Relaxed structures: Im-3m Li(111) on Im-3m K(111)

7 cells of Li(111) on 3 of K(111), with [2-31] along [1-21]; the film is strained by −0.1% and −0.1% in the plane and +0.1% along its normal. The learned potential PET-MAD placed the film on the substrate, for up to three pairs of terminations. DFT then relaxed up to 6 Å on each side of the interface, with the rest of the substrate held and the rest of the film rigid, and the same atoms of each slab alone.

The interface (K24Li84), relaxed in r2SCAN+rVV10:
108
Lattice="0 12.9921 0 -11.2515 -6.4961 0 0 0 35.84" pbc="T T F"
K -3.757 -2.168 6.628
K -7.508 4.329 6.628
K -0.007 4.329 6.628
K -7.511 -0.004 7.954
K -0.01 -0.004 7.954
K -3.76 6.492 7.954
K -7.508 -4.335 9.28
K -3.757 2.161 9.28
K -0.007 8.657 9.28
K -3.756 -2.168 11.036
K -7.506 4.328 11.036
K -0.005 4.328 11.036
K -3.806 6.423 12.219
K -7.432 -0.016 12.263
K -0.017 0.102 12.254
K -0.027 8.703 13.711
K -7.474 8.663 13.822
K -3.785 2.215 14.498
K -10.803 -2.781 15.72
K -4.599 -2.166 15.735
K -7.252 5.085 15.731
K -2.748 6.644 16.324
K -8.171 0.939 16.365
K -0.526 12.058 16.36
Li -7.851 -2.251 18.106
Li -9.155 7.421 18.103
Li -5.659 7.973 18.082
Li -5.608 2.977 18.241
Li -2.249 3.43 18.226
Li -0.069 8.702 18.167
Li -3.565 0.272 18.254
Li -10.889 -0.77 18.955
Li -8.982 4.065 18.988
Li -2.854 9.793 18.978
Li -0.899 1.143 19.335
Li -4.3 5.301 19.337
Li -6.221 0.248 19.354
Li -7.552 -4.287 19.956
Li -10.276 -3.322 20.113
Li -5.36 -2.386 20.108
Li -8.854 1.232 20.072
Li -7.02 5.852 20.099
Li -2.113 7.036 20.063
Li -0.483 11.343 20.066
Li -3.811 2.222 20.453
Li -1.699 4.174 21.143
Li -8.094 -1.513 21.225
Li -3.168 -0.585 21.162
Li -6.571 3.034 21.154
Li -9.687 6.836 21.207
Li -4.872 7.797 21.208
Li -0.065 8.715 21.235
Li -10.777 -0.553 22.094
Li -9.183 4.03 22.103
Li -2.704 9.637 22.1
Li -5.855 0.329 22.209
Li -1.144 1.36 22.199
Li -4.399 4.918 22.193
Li -7.543 -4.301 22.491
Li -7.032 5.887 23.148
Li -2.223 6.825 23.145
Li -10.232 -3.347 23.153
Li -5.382 -2.439 23.158
Li -8.589 1.254 23.161
Li -0.585 11.522 23.16
Li -3.797 2.195 23.334
Li -8.081 -1.51 24.263
Li -3.259 -0.582 24.263
Li -6.473 3.13 24.263
Li -1.651 4.059 24.263
Li -9.688 6.842 24.263
Li -4.866 7.77 24.263
Li -0.044 8.699 24.263
Li -7.55 -4.297 25.136
Li -10.765 -0.585 25.136
Li -5.943 0.343 25.136
Li -1.121 1.271 25.136
Li -9.158 4.055 25.136
Li -4.335 4.983 25.136
Li -2.728 9.623 25.136
Li -10.233 -3.369 26.267
Li -5.411 -2.441 26.267
Li -8.625 1.271 26.267
Li -3.803 2.199 26.267
Li -7.018 5.911 26.267
Li -2.196 6.839 26.267
Li -0.589 11.479 26.267
Li -8.087 -1.512 27.295
Li -3.265 -0.584 27.295
Li -6.48 3.128 27.295
Li -1.658 4.056 27.295
Li -9.694 6.84 27.295
Li -4.872 7.768 27.295
Li -0.05 8.696 27.295
Li -7.558 -4.296 27.953
Li -10.773 -0.584 27.953
Li -5.951 0.344 27.953
Li -1.129 1.272 27.953
Li -9.166 4.056 27.953
Li -4.344 4.984 27.953
Li -2.736 9.624 27.953
Li -10.239 -3.37 29.295
Li -5.416 -2.442 29.295
Li -8.631 1.27 29.295
Li -3.809 2.198 29.295
Li -7.024 5.91 29.295
Li -2.202 6.838 29.295
Li -0.594 11.478 29.295

The strained slab of Im-3m Li(111) alone (Li84), relaxed in r2SCAN+rVV10:
84
Lattice="0 12.9921 0 -11.2515 -6.4961 0 0 0 25.6" pbc="T T F"
Li -3.282 -0.582 7.248
Li -1.635 4.024 7.245
Li -4.874 7.79 7.25
Li -8.102 -1.527 7.252
Li -6.469 3.166 7.251
Li -9.701 6.838 7.25
Li -0.06 8.708 7.266
Li -7.549 -4.307 8.545
Li -10.768 -0.591 8.547
Li -5.962 0.358 8.526
Li -1.133 1.254 8.55
Li -9.152 4.066 8.548
Li -4.302 4.993 8.525
Li -2.741 9.635 8.555
Li -10.234 -3.384 9.203
Li -5.419 -2.427 9.205
Li -8.626 1.275 9.217
Li -3.807 2.199 9.187
Li -6.99 5.903 9.206
Li -2.188 6.846 9.222
Li -0.587 11.478 9.226
Li -8.099 -1.523 10.291
Li -3.272 -0.579 10.294
Li -6.472 3.12 10.292
Li -1.663 4.045 10.291
Li -9.677 6.832 10.291
Li -4.877 7.779 10.289
Li -0.049 8.695 10.293
Li -7.552 -4.301 11.361
Li -10.777 -0.594 11.366
Li -5.957 0.326 11.354
Li -1.108 1.26 11.363
Li -9.15 4.039 11.366
Li -4.346 4.986 11.353
Li -2.727 9.623 11.37
Li -3.803 2.188 12.238
Li -10.228 -3.379 12.253
Li -5.413 -2.454 12.254
Li -8.629 1.253 12.256
Li -7.023 5.91 12.253
Li -2.203 6.831 12.256
Li -0.581 11.47 12.258
Li -8.09 -1.525 13.323
Li -3.268 -0.597 13.323
Li -6.482 3.115 13.323
Li -1.66 4.043 13.323
Li -9.697 6.827 13.323
Li -4.875 7.755 13.323
Li -0.053 8.683 13.323
Li -7.559 -4.313 14.196
Li -10.774 -0.601 14.196
Li -5.952 0.327 14.196
Li -1.13 1.255 14.196
Li -9.166 4.039 14.196
Li -4.344 4.967 14.196
Li -2.737 9.607 14.196
Li -10.242 -3.385 15.328
Li -5.42 -2.457 15.328
Li -8.634 1.255 15.328
Li -3.812 2.183 15.328
Li -7.027 5.896 15.328
Li -2.205 6.824 15.328
Li -0.598 11.464 15.328
Li -8.096 -1.528 16.356
Li -3.274 -0.6 16.356
Li -6.489 3.113 16.356
Li -1.666 4.041 16.356
Li -9.703 6.825 16.356
Li -4.881 7.753 16.356
Li -0.059 8.681 16.356
Li -7.567 -4.311 17.013
Li -10.782 -0.599 17.013
Li -5.96 0.329 17.013
Li -1.138 1.257 17.013
Li -9.175 4.041 17.013
Li -4.353 4.969 17.013
Li -2.745 9.609 17.013
Li -10.247 -3.385 18.355
Li -5.425 -2.457 18.355
Li -8.64 1.255 18.355
Li -3.818 2.183 18.355
Li -7.033 5.895 18.355
Li -2.211 6.823 18.355
Li -0.603 11.463 18.355
